Relaxed surfaces of NaTa2Cd2N5 (Cmc21)

Miller indices refer to the conventional cell with roughly a = 17.7 Å, b = 6.1 Å, c = 5.7 Å. A slab's termination, or an adsorbate's site, needn't be the most stable one. Unless it was free, the lattice is the bulk crystal's, which may come from another functional.

A (110) slab (8 Cd, 20 N, 4 Na and 8 Ta atoms), relaxed in r2SCAN:
40
Lattice="5.654 0 0 0 9.14 0 0 0 26.9734" pbc="T T F"
N 3.365 0.933 7.408
Na 5.272 8.589 7.459
Cd 3.429 2.829 8.083
N 3.319 7.377 8.766
Ta 2.778 0.084 8.993
N 0.868 0.345 9.23
N 3.505 4.275 9.543
Cd 5.622 4.164 10.125
Ta 2.924 6.07 10.068
N 1.021 6.051 10.456
N 3.724 0.869 10.568
Ta 0.009 0.833 10.845
N 0.641 2.586 11.427
Cd 2.865 2.81 11.361
N 3.815 6.528 11.759
Ta 0.085 6.784 12.011
N 0.442 8.663 12.24
Na 2.953 8.755 12.522
N 3.461 3.363 13.419
Cd 0.061 3.595 13.364
Cd 2.888 5.545 13.61
N 0.634 5.777 13.554
Na 0.126 0.385 14.452
N 3.269 0.477 14.733
Ta 2.911 2.356 14.962
N 0.988 2.612 15.215
N 3.468 6.554 15.547
Cd 0.038 6.33 15.612
Ta 2.836 8.307 16.128
N 0.897 8.271 16.405
N 3.848 3.089 16.517
Cd 2.795 4.976 16.848
Ta 0.097 3.07 16.905
N 0.678 4.865 17.43
N 3.695 8.795 17.743
Ta 5.605 9.056 17.981
N 0.492 1.763 18.208
Cd 0.602 6.311 18.891
Na 2.445 0.551 19.515
N 0.538 8.207 19.566
